Relaxed surfaces of CoGe (P-62m)

Miller indices refer to the conventional cell with roughly a = 5.0 Å, c = 3.8 Å. A slab's termination, or an adsorbate's site, needn't be the most stable one. Unless it was free, the lattice is the bulk crystal's, which may come from another functional.

A (0001) slab (9 Co and 9 Ge atoms), relaxed in RPBE with the first 10 atoms held:
18
Lattice="5.0423 0 0 -2.5211 4.3668 0 0 0 23.7443" pbc="T T F"
Ge 0 0 5.54
Co 2.515 0 5.828
Co -1.257 2.178 5.828
Co 1.264 2.189 5.828
Ge 2.521 1.456 7.697
Ge 0 2.911 7.697
Ge 0 0 9.65
Co 2.355 0 9.65
Co -1.178 2.04 9.65
Co 1.344 2.327 9.65
Ge 2.521 1.456 11.597
Ge 0 2.911 11.597
Co 2.347 0 13.529
Co -1.173 2.032 13.529
Co 1.348 2.335 13.529
Ge 0 0 13.58
Ge 2.521 1.456 15.522
Ge 0 2.911 15.522

A (0001) slab with H added as an adsorbate (27 Co, 27 Ge and 1 H atoms), relaxed in RPBE with the first 24 atoms held:
55
Lattice="0 8.7335 0 -7.5634 4.3668 0 0 0 23.7443" pbc="T T F"
Ge -2.521 1.456 5.725
Ge -5.042 2.911 5.725
Ge 0 2.911 5.725
Ge -5.042 5.822 5.725
Ge 0 5.822 5.725
Ge -2.521 7.278 5.725
Ge 0 0 7.668
Co -1.173 2.032 7.718
Co -3.694 2.335 7.718
Co -5.217 4.367 7.718
Ge -2.521 4.367 7.668
Co -0.175 4.367 7.718
Co -3.694 6.399 7.718
Co -6.216 6.701 7.718
Co -1.173 6.701 7.718
Ge -5.042 8.734 7.668
Co -2.696 8.734 7.718
Co -6.216 10.766 7.718
Ge -2.521 1.456 9.65
Ge -5.042 2.911 9.65
Ge 0 2.911 9.65
Ge -5.042 5.822 9.65
Ge 0 5.822 9.65
Ge -2.521 7.278 9.65
Co -1.182 2.05 11.596
Co -3.705 2.318 11.596
Co -5.196 4.369 11.604
Ge -2.52 4.366 11.613
Co -0.153 4.366 11.597
Co -3.706 6.415 11.605
Co -6.223 6.683 11.604
Co -1.185 6.684 11.596
Ge -5.043 8.735 11.613
Co -2.676 8.733 11.596
Ge -0.001 8.732 11.612
Co -6.226 10.785 11.597
Ge -0.002 5.824 13.545
Ge -2.521 10.188 13.545
Ge -5.041 2.923 13.551
Ge -5.043 5.823 13.567
Ge -7.553 7.271 13.551
Ge -2.53 7.272 13.552
Co -3.774 2.202 15.408
Co -1.248 2.168 15.408
Co 0 4.363 15.406
Co -1.264 6.552 15.409
Co -2.541 8.73 15.409
Co -6.3 10.919 15.406
Co -5.05 4.363 15.471
Co -3.775 6.546 15.47
Co -6.302 6.559 15.471
Ge -2.5 4.354 15.698
Ge -0.022 8.722 15.699
Ge -5.043 8.759 15.699
H -5.042 5.822 16.368

A (0001) slab with Cl added as an adsorbate (1 Cl, 27 Co and 27 Ge atoms), relaxed in RPBE with the first 24 atoms held:
55
Lattice="0 8.7335 0 -7.5634 4.3668 0 0 0 23.7443" pbc="T T F"
Ge -2.521 1.456 5.725
Ge -5.042 2.911 5.725
Ge 0 2.911 5.725
Ge -5.042 5.822 5.725
Ge 0 5.822 5.725
Ge -2.521 7.278 5.725
Ge 0 0 7.668
Co -1.173 2.032 7.718
Co -3.694 2.335 7.718
Co -5.217 4.367 7.718
Ge -2.521 4.367 7.668
Co -0.175 4.367 7.718
Co -3.694 6.399 7.718
Co -6.216 6.701 7.718
Co -1.173 6.701 7.718
Ge -5.042 8.734 7.668
Co -2.696 8.734 7.718
Co -6.216 10.766 7.718
Ge -2.521 1.456 9.65
Ge -5.042 2.911 9.65
Ge 0 2.911 9.65
Ge -5.042 5.822 9.65
Ge 0 5.822 9.65
Ge -2.521 7.278 9.65
Co -1.191 2.045 11.603
Co -3.697 2.313 11.603
Ge -7.556 4.367 11.612
Co -5.187 4.363 11.598
Ge -2.525 4.373 11.612
Co -0.16 4.363 11.593
Co -3.706 6.426 11.598
Co -6.233 6.677 11.598
Co -1.184 6.691 11.593
Ge -5.046 8.727 11.612
Co -2.676 8.742 11.603
Co -6.219 10.781 11.593
Ge -5.042 5.822 13.539
Ge 0 5.822 13.525
Ge -2.521 1.456 13.601
Ge -0.032 2.894 13.552
Ge -2.519 7.314 13.552
Ge -5.012 11.625 13.552
Co -4.999 4.364 15.394
Co -0.016 4.374 15.388
Co -6.326 6.514 15.394
Co -3.801 6.588 15.394
Co -1.246 6.561 15.388
Co -6.301 10.899 15.388
Co -1.27 2.236 15.503
Co -2.47 8.716 15.503
Co -3.822 10.882 15.502
Ge -7.483 4.322 15.654
Ge -2.522 4.459 15.654
Ge -5.121 8.687 15.654
Cl -2.521 1.456 17.305

A (0001) slab with Cl added as an adsorbate (1 Cl, 27 Co and 27 Ge atoms), relaxed in RPBE with the first 30 atoms held:
55
Lattice="0 8.7335 0 -7.5634 4.3668 0 0 0 23.7443" pbc="T T F"
Ge 0 0 5.54
Ge -2.521 4.367 5.54
Ge -5.042 8.734 5.54
Co -3.779 2.189 5.828
Co -1.257 2.178 5.828
Co -5.049 4.367 5.828
Co -0.006 4.367 5.828
Co -3.779 6.545 5.828
Co -6.3 6.556 5.828
Co -1.257 6.556 5.828
Co -2.527 8.734 5.828
Co -6.3 10.911 5.828
Ge -2.521 1.456 7.697
Ge -5.042 2.911 7.697
Ge 0 2.911 7.697
Ge -5.042 5.822 7.697
Ge 0 5.822 7.697
Ge -2.521 7.278 7.697
Ge 0 0 9.65
Co -1.178 2.04 9.65
Co -3.699 2.327 9.65
Co -5.208 4.367 9.65
Ge -2.521 4.367 9.65
Co -0.166 4.367 9.65
Co -3.699 6.406 9.65
Co -6.22 6.694 9.65
Co -1.178 6.694 9.65
Ge -5.042 8.734 9.65
Co -2.687 8.734 9.65
Co -6.22 10.773 9.65
Ge -2.493 1.466 11.604
Ge -5.043 2.911 11.571
Ge 0 2.911 11.645
Ge -5.066 5.841 11.604
Ge -0.005 5.792 11.604
Ge -2.521 7.278 11.566
Co -3.716 2.316 13.497
Co -5.19 4.357 13.497
Co -3.665 6.383 13.49
Co -1.175 6.735 13.49
Co -2.723 8.716 13.489
Co -6.221 10.794 13.497
Co -1.189 2.016 13.627
Ge -2.534 4.35 13.567
Ge -7.542 4.363 13.569
Co -0.18 4.389 13.626
Co -6.193 6.695 13.626
Ge -5.05 8.754 13.569
Ge -5.042 2.912 15.521
Ge 0.001 2.911 15.468
Ge -4.925 5.765 15.507
Ge -0.009 5.952 15.507
Ge -2.521 7.278 15.503
Ge -2.629 10.115 15.506
Cl -0.003 2.909 17.7
